Relaxed structures from a DFT study of monolayer GaSe-type AlS on a polar monolayer of CuInP2S6; √3×√3 on 1×1 cells, rotated by 30°, the polar layer strained to fit

They can include metastable forms, forms that only their symmetry keeps from distorting, and reference structures, such as a clean host or a free molecule. Many lattices were held, and may come from another functional.

A free-standing sheet (2 Al and 2 S atoms), relaxed in r2SCAN+rVV10 with the lattice free:
4
Lattice="3.0805 -1.7785 0 3.0805 1.7785 0 0 0 19" pbc="T T F"
S 0 0 7.156
Al 2.054 0 8.205
Al 2.054 0 10.795
S 0 0 11.844

A free-standing sheet (1 Cu, 1 In, 2 P and 6 S atoms), relaxed in r2SCAN+rVV10 with the lattice free:
10
Lattice="5.2712 -3.0433 0 5.2712 3.0433 0 0 0 18" pbc="T T F"
S 5.182 -1.098 7.323
S 1.729 -0.896 7.323
S 3.631 1.994 7.323
P 0 0 7.845
In 7.028 0 8.756
P 0 0 10.074
Cu 3.514 0 10.364
S 6.892 -1.942 10.681
S 8.778 0.853 10.681
S 5.415 1.089 10.681

A free-standing sheet (1 Cu, 1 In, 2 P and 6 S atoms), relaxed in r2SCAN+rVV10:
10
Lattice="5.3356 -3.0805 0 5.3356 3.0805 0 0 0 18" pbc="T T F"
S 5.275 -1.129 7.328
S 1.72 -0.923 7.328
S 3.676 2.052 7.328
P 0 0 7.847
In 7.114 0 8.764
P 0 0 10.072
Cu 3.557 0 10.356
S 6.976 -1.988 10.669
S 8.905 0.875 10.669
S 5.461 1.113 10.669

A free-standing sheet (2 Al and 2 S atoms), relaxed in rev-vdW-DF2 with the lattice free:
4
Lattice="3.0885 -1.7832 0 3.0885 1.7832 0 0 0 19" pbc="T T F"
S 0 0 7.136
Al 2.059 0 8.205
Al 2.059 0 10.795
S 0 0 11.864

A free-standing sheet (1 Cu, 1 In, 2 P and 6 S atoms), relaxed in rev-vdW-DF2 with the lattice free:
10
Lattice="5.2906 -3.0545 0 5.2906 3.0545 0 0 0 18" pbc="T T F"
S 5.174 -1.093 7.306
S 1.758 -0.88 7.306
S 3.65 1.972 7.306
P 0 0 7.83
In 7.054 0 8.732
P 0 0 10.079
Cu 3.527 0 10.391
S 6.919 -1.931 10.694
S 8.794 0.848 10.694
S 5.45 1.083 10.694

A free-standing sheet (1 Cu, 1 In, 2 P and 6 S atoms), relaxed in rev-vdW-DF2:
10
Lattice="5.3495 -3.0885 0 5.3495 3.0885 0 0 0 18" pbc="T T F"
S 5.258 -1.121 7.311
S 1.749 -0.904 7.311
S 3.692 2.026 7.311
P 0 0 7.834
In 7.133 0 8.741
P 0 0 10.08
Cu 3.566 0 10.387
S 6.996 -1.974 10.686
S 8.91 0.869 10.686
S 5.492 1.105 10.686

A free-standing sheet (6 Al, 1 Cu, 1 In, 2 P and 12 S atoms), loosely relaxed in rev-vdW-DF2:
22
Lattice="5.3495 -3.0885 0 5.3495 3.0885 0 0 0 26" pbc="T T F"
S 5.478 -1.068 7.107
S 8.885 -0.899 7.107
S 7.035 1.967 7.107
P 7.133 0 7.631
In 3.566 0 8.53
P 7.133 0 9.878
Cu 0 0 10.215
S 3.427 -1.967 10.484
S 5.34 0.863 10.484
S 1.933 1.104 10.484
S 7.13 -2.06 14.152
S 5.35 1.033 14.152
S 8.918 1.027 14.152
Al 0 0 15.226
Al 3.566 0 15.218
Al 7.133 0 15.22
Al 0 0 17.814
Al 3.566 0 17.808
Al 7.133 0 17.81
S 3.565 -2.058 18.88
S 1.784 1.03 18.88
S 5.349 1.028 18.88

A free-standing sheet (6 Al, 1 Cu, 1 In, 2 P and 12 S atoms), loosely relaxed in rev-vdW-DF2:
22
Lattice="5.3495 -3.0885 0 5.3495 3.0885 0 0 0 26" pbc="T T F"
S 5.479 -1.068 7.367
S 8.884 -0.899 7.367
S 7.035 1.966 7.367
P 7.133 0 7.89
In 3.566 0 8.788
P 7.133 0 10.139
Cu 0 0 10.466
S 3.432 -1.968 10.74
S 5.337 0.868 10.74
S 1.929 1.1 10.74
S 1.78 -1.027 13.892
S 5.349 -1.033 13.892
S 3.57 2.061 13.892
Al 3.565 -2.059 14.961
Al 1.784 1.03 14.961
Al 5.35 1.028 14.961
Al 3.565 -2.058 17.551
Al 1.785 1.031 17.551
Al 5.35 1.027 17.551
S 1.782 -1.029 18.619
S 5.349 -1.031 18.619
S 3.568 2.06 18.619

A free-standing sheet (6 Al, 1 Cu, 1 In, 2 P and 12 S atoms), loosely relaxed in rev-vdW-DF2:
22
Lattice="5.3495 -3.0885 0 5.3495 3.0885 0 0 0 26" pbc="T T F"
S 5.48 -1.07 7.354
S 8.886 -0.897 7.354
S 7.032 1.967 7.354
P 7.133 0 7.876
In 3.566 0 8.771
P 7.133 0 10.123
Cu 0 0 10.508
S 3.423 -1.961 10.728
S 5.336 0.856 10.728
S 1.94 1.104 10.728
S 0 0 13.891
S 3.566 0 13.906
S 7.133 0 13.914
Al 1.783 -1.026 14.972
Al 5.346 -1.032 14.972
Al 3.57 2.057 14.972
Al 1.779 -1.027 17.562
Al 5.349 -1.035 17.562
Al 3.571 2.061 17.562
S 0 0 18.64
S 3.566 0 18.627
S 7.133 0 18.626

A free-standing sheet (6 Al, 1 Cu, 1 In, 2 P and 12 S atoms), loosely relaxed in rev-vdW-DF2:
22
Lattice="5.3495 -3.0885 0 5.3495 3.0885 0 0 0 26" pbc="T T F"
S 5.479 -1.068 7.362
S 8.884 -0.899 7.362
S 7.035 1.966 7.362
P 7.133 0 7.885
In 3.566 0 8.783
P 7.133 0 10.134
Cu 0 0 10.459
S 3.432 -1.968 10.736
S 5.338 0.868 10.736
S 1.929 1.1 10.736
S 1.776 -1.026 13.896
S 5.35 -1.038 13.896
S 3.573 2.064 13.896
Al 0 0 14.979
Al 3.566 0 14.958
Al 7.133 0 14.96
Al 0 0 17.564
Al 3.566 0 17.55
Al 7.133 0 17.552
S 1.786 -1.031 18.624
S 5.349 -1.026 18.624
S 3.564 2.057 18.624

A free-standing sheet (6 Al, 1 Cu, 1 In, 2 P and 12 S atoms), loosely relaxed in rev-vdW-DF2:
22
Lattice="5.3495 -3.0885 0 5.3495 3.0885 0 0 0 26" pbc="T T F"
S 5.478 -1.068 7.107
S 8.885 -0.899 7.107
S 7.035 1.967 7.107
P 7.133 0 7.631
In 3.566 0 8.53
P 7.133 0 9.878
Cu 0 0 10.214
S 3.427 -1.967 10.484
S 5.339 0.862 10.484
S 1.933 1.104 10.484
S 3.567 -2.06 14.152
S 1.782 1.029 14.152
S 5.35 1.031 14.152
Al 1.784 -1.03 15.221
Al 5.349 -1.029 15.221
Al 3.566 2.059 15.221
Al 1.784 -1.03 17.811
Al 5.349 -1.029 17.811
Al 3.566 2.058 17.811
S 3.567 -2.06 18.88
S 1.783 1.029 18.88
S 5.35 1.03 18.88

A free-standing sheet (6 Al, 1 Cu, 1 In, 2 P and 12 S atoms), relaxed in r2SCAN+rVV10:
22
Lattice="5.3356 -3.0805 0 5.3356 3.0805 0 0 0 26" pbc="T T F"
S 5.459 -1.033 7.356
S 8.836 -0.917 7.356
S 7.047 1.95 7.356
P 7.114 0 7.876
In 3.557 0 8.778
P 7.114 0 10.103
Cu 0 0 10.486
S 7.253 -1.968 10.697
S 5.34 0.863 10.697
S 8.749 1.105 10.697
S 0 0 13.917
S 3.557 0 13.939
S 7.114 0 13.949
Al 3.564 -2.053 14.983
Al 1.775 1.021 14.983
Al 5.332 1.033 14.983
Al 3.565 -2.056 17.572
Al 1.773 1.022 17.572
Al 5.334 1.035 17.572
S 0 0 18.635
S 3.557 0 18.617
S 7.114 0 18.612

A free-standing sheet (6 Al, 1 Cu, 1 In, 2 P and 12 S atoms), loosely relaxed in rev-vdW-DF2:
22
Lattice="5.3495 -3.0885 0 5.3495 3.0885 0 0 0 26" pbc="T T F"
S 3.709 -1.984 7.377
S 1.777 0.869 7.377
S 5.213 1.115 7.377
Cu 7.133 0 7.679
P 3.566 0 7.979
In 0 0 9.327
P 3.566 0 10.228
S 1.91 -1.076 10.749
S 5.326 -0.896 10.749
S 3.463 1.972 10.749
S 7.129 -2.055 13.883
S 5.354 1.03 13.883
S 8.914 1.025 13.883
Al 3.566 0 14.946
Al 0 0 14.952
Al 7.133 0 14.958
Al 0 0 17.542
Al 3.566 0 17.539
Al 7.133 0 17.545
S 3.567 -2.057 18.611
S 1.784 1.028 18.611
S 5.348 1.029 18.611

A free-standing sheet (6 Al, 1 Cu, 1 In, 2 P and 12 S atoms), loosely relaxed in rev-vdW-DF2:
22
Lattice="5.3495 -3.0885 0 5.3495 3.0885 0 0 0 26" pbc="T T F"
S 3.708 -1.983 7.093
S 1.778 0.869 7.093
S 5.213 1.114 7.093
Cu 7.133 0 7.393
P 3.566 0 7.7
In 0 0 9.037
P 3.566 0 9.948
S 1.908 -1.062 10.471
S 5.316 -0.905 10.471
S 3.476 1.968 10.471
S 1.783 -1.03 14.165
S 5.35 -1.029 14.165
S 3.566 2.059 14.165
Al 3.566 -2.059 15.235
Al 1.783 1.029 15.235
Al 5.349 1.03 15.235
Al 3.567 -2.059 17.824
Al 1.783 1.029 17.824
Al 5.349 1.03 17.824
S 1.783 -1.03 18.893
S 5.35 -1.029 18.893
S 3.566 2.059 18.893

A free-standing sheet (6 Al, 1 Cu, 1 In, 2 P and 12 S atoms), loosely relaxed in rev-vdW-DF2:
22
Lattice="5.3495 -3.0885 0 5.3495 3.0885 0 0 0 26" pbc="T T F"
S 3.708 -1.983 7.355
S 1.778 0.869 7.355
S 5.213 1.115 7.355
Cu 7.133 0 7.654
P 3.566 0 7.96
In 0 0 9.3
P 3.566 0 10.208
S 1.909 -1.07 10.728
S 5.322 -0.9 10.728
S 3.468 1.971 10.728
S 0 0 13.903
S 3.566 0 13.935
S 7.133 0 13.91
Al 5.356 -1.035 14.984
Al 8.918 -1.021 14.984
Al 7.125 2.057 14.984
Al 5.352 -1.031 17.574
Al 8.916 -1.026 17.574
Al 7.13 2.058 17.574
S 0 0 18.647
S 3.566 0 18.637
S 7.133 0 18.646

A free-standing sheet (6 Al, 1 Cu, 1 In, 2 P and 12 S atoms), loosely relaxed in rev-vdW-DF2:
22
Lattice="5.3495 -3.0885 0 5.3495 3.0885 0 0 0 26" pbc="T T F"
S 3.708 -1.983 7.092
S 1.778 0.869 7.092
S 5.213 1.114 7.092
Cu 7.133 0 7.393
P 3.566 0 7.699
In 0 0 9.036
P 3.566 0 9.947
S 1.908 -1.062 10.471
S 5.316 -0.905 10.471
S 3.476 1.968 10.471
S 5.35 -1.029 14.166
S 8.915 -1.029 14.166
S 7.133 2.058 14.166
Al 0 0 15.234
Al 3.566 0 15.235
Al 7.133 0 15.237
Al 0 0 17.824
Al 3.566 0 17.825
Al 7.133 0 17.826
S 1.783 -1.029 18.894
S 5.349 -1.03 18.894
S 3.567 2.059 18.894

A free-standing sheet (6 Al, 1 Cu, 1 In, 2 P and 12 S atoms), loosely relaxed in rev-vdW-DF2:
22
Lattice="5.3495 -3.0885 0 5.3495 3.0885 0 0 0 26" pbc="T T F"
S 3.708 -1.983 7.366
S 1.778 0.869 7.366
S 5.213 1.115 7.366
Cu 7.133 0 7.665
P 3.566 0 7.972
In 0 0 9.311
P 3.566 0 10.219
S 1.908 -1.066 10.74
S 5.319 -0.903 10.74
S 3.472 1.969 10.74
S 0 0 13.899
S 3.566 0 13.917
S 7.133 0 13.903
Al 7.129 -2.058 14.975
Al 5.353 1.033 14.975
Al 8.917 1.025 14.975
Al 3.566 -2.059 17.565
Al 1.784 1.03 17.565
Al 5.349 1.029 17.565
S 0 0 18.633
S 3.566 0 18.634
S 7.133 0 18.634

A free-standing sheet (6 Al, 1 Cu, 1 In, 2 P and 12 S atoms), relaxed in r2SCAN+rVV10:
22
Lattice="5.3356 -3.0805 0 5.3356 3.0805 0 0 0 26" pbc="T T F"
S 3.683 -1.967 7.352
S 1.79 0.875 7.352
S 5.198 1.092 7.352
Cu 7.114 0 7.672
P 3.557 0 7.945
In 0 0 9.258
P 3.557 0 10.172
S 1.9 -1.039 10.688
S 5.285 -0.915 10.688
S 3.485 1.954 10.688
S 7.113 -2.052 13.938
S 5.337 1.027 13.938
S 8.892 1.025 13.938
Al 1.779 -1.027 14.986
Al 5.335 -1.027 14.986
Al 3.557 2.053 14.986
Al 1.779 -1.026 17.575
Al 5.335 -1.027 17.575
Al 3.557 2.053 17.575
S 3.557 -2.054 18.625
S 1.778 1.027 18.625
S 5.336 1.027 18.625

A free-standing sheet (6 Al, 1 Cu, 1 In, 2 P and 12 S atoms), relaxed in rev-vdW-DF2:
22
Lattice="5.3495 -3.0885 0 5.3495 3.0885 0 0 0 26" pbc="T T F"
S 5.479 -1.068 7.351
S 8.884 -0.898 7.351
S 7.035 1.966 7.351
P 7.133 0 7.876
In 3.566 0 8.764
P 7.133 0 10.124
Cu 0 0 10.529
S 3.424 -1.96 10.727
S 5.336 0.857 10.727
S 1.94 1.104 10.727
S 0 0 13.889
S 3.566 0 13.905
S 7.133 0 13.917
Al 3.572 -2.057 14.972
Al 1.782 1.024 14.972
Al 5.345 1.034 14.972
Al 3.573 -2.061 17.562
Al 1.778 1.024 17.562
Al 5.347 1.036 17.562
S 0 0 18.642
S 3.566 0 18.628
S 7.133 0 18.622

A free-standing sheet (6 Al, 1 Cu, 1 In, 2 P and 12 S atoms), relaxed in rev-vdW-DF2:
22
Lattice="5.3495 -3.0885 0 5.3495 3.0885 0 0 0 26" pbc="T T F"
S 3.709 -1.984 7.359
S 1.777 0.868 7.359
S 5.213 1.115 7.359
Cu 7.133 0 7.661
P 3.566 0 7.961
In 0 0 9.309
P 3.566 0 10.209
S 1.912 -1.076 10.729
S 5.325 -0.895 10.729
S 3.462 1.971 10.729
S 7.131 -2.058 13.899
S 5.352 1.03 13.899
S 8.915 1.027 13.899
Al 1.784 -1.029 14.968
Al 5.349 -1.029 14.968
Al 3.566 2.058 14.968
Al 1.784 -1.029 17.558
Al 5.349 -1.029 17.558
Al 3.567 2.058 17.558
S 3.566 -2.059 18.627
S 1.783 1.03 18.627
S 5.35 1.03 18.627

A free-standing sheet (2 Al and 2 S atoms), relaxed in optB86b-vdW with the lattice free:
4
Lattice="3.0843 -1.7807 0 3.0843 1.7807 0 0 0 19" pbc="T T F"
S 0 0 7.133
Al 2.056 0 8.205
Al 2.056 0 10.795
S 0 0 11.867

A free-standing sheet (1 Cu, 1 In, 2 P and 6 S atoms), relaxed in optB86b-vdW with the lattice free:
10
Lattice="5.2838 -3.0506 0 5.2838 3.0506 0 0 0 18" pbc="T T F"
S 5.166 -1.088 7.309
S 1.758 -0.879 7.309
S 3.643 1.968 7.309
P 0 0 7.833
In 7.045 0 8.737
P 0 0 10.079
Cu 3.523 0 10.372
S 6.912 -1.928 10.694
S 8.781 0.849 10.694
S 5.442 1.079 10.694

A free-standing sheet (1 Cu, 1 In, 2 P and 6 S atoms), relaxed in optB86b-vdW:
10
Lattice="5.3422 -3.0843 0 5.3422 3.0843 0 0 0 18" pbc="T T F"
S 5.249 -1.117 7.313
S 1.75 -0.903 7.313
S 3.685 2.02 7.313
P 0 0 7.835
In 7.123 0 8.744
P 0 0 10.078
Cu 3.561 0 10.366
S 6.989 -1.97 10.684
S 8.896 0.869 10.684
S 5.484 1.102 10.684

A free-standing sheet (6 Al, 1 Cu, 1 In, 2 P and 12 S atoms), relaxed in optB86b-vdW:
22
Lattice="5.3422 -3.0843 0 5.3422 3.0843 0 0 0 26" pbc="T T F"
S 5.47 -1.068 7.347
S 8.875 -0.898 7.347
S 7.024 1.966 7.347
P 7.123 0 7.87
In 3.561 0 8.763
P 7.123 0 10.117
Cu 0 0 10.501
S 3.421 -1.957 10.721
S 5.327 0.857 10.721
S 1.937 1.1 10.721
S 0 0 13.885
S 3.561 0 13.903
S 7.123 0 13.914
Al 3.568 -2.055 14.973
Al 1.778 1.022 14.973
Al 5.338 1.033 14.973
Al 3.569 -2.058 17.562
Al 1.775 1.023 17.562
Al 5.34 1.035 17.562
S 0 0 18.647
S 3.561 0 18.631
S 7.123 0 18.625

A free-standing sheet (6 Al, 1 Cu, 1 In, 2 P and 12 S atoms), relaxed in optB86b-vdW:
22
Lattice="5.3422 -3.0843 0 5.3422 3.0843 0 0 0 26" pbc="T T F"
S 3.703 -1.983 7.355
S 1.773 0.869 7.355
S 5.208 1.114 7.355
Cu 7.123 0 7.679
P 3.561 0 7.958
In 0 0 9.3
P 3.561 0 10.204
S 1.907 -1.076 10.722
S 5.321 -0.895 10.722
S 3.457 1.971 10.722
S 7.121 -2.055 13.896
S 5.344 1.029 13.896
S 8.903 1.026 13.896
Al 1.782 -1.028 14.968
Al 5.341 -1.027 14.968
Al 3.561 2.055 14.968
Al 1.781 -1.027 17.557
Al 5.341 -1.028 17.557
Al 3.562 2.055 17.557
S 3.561 -2.057 18.63
S 1.78 1.028 18.63
S 5.343 1.028 18.63
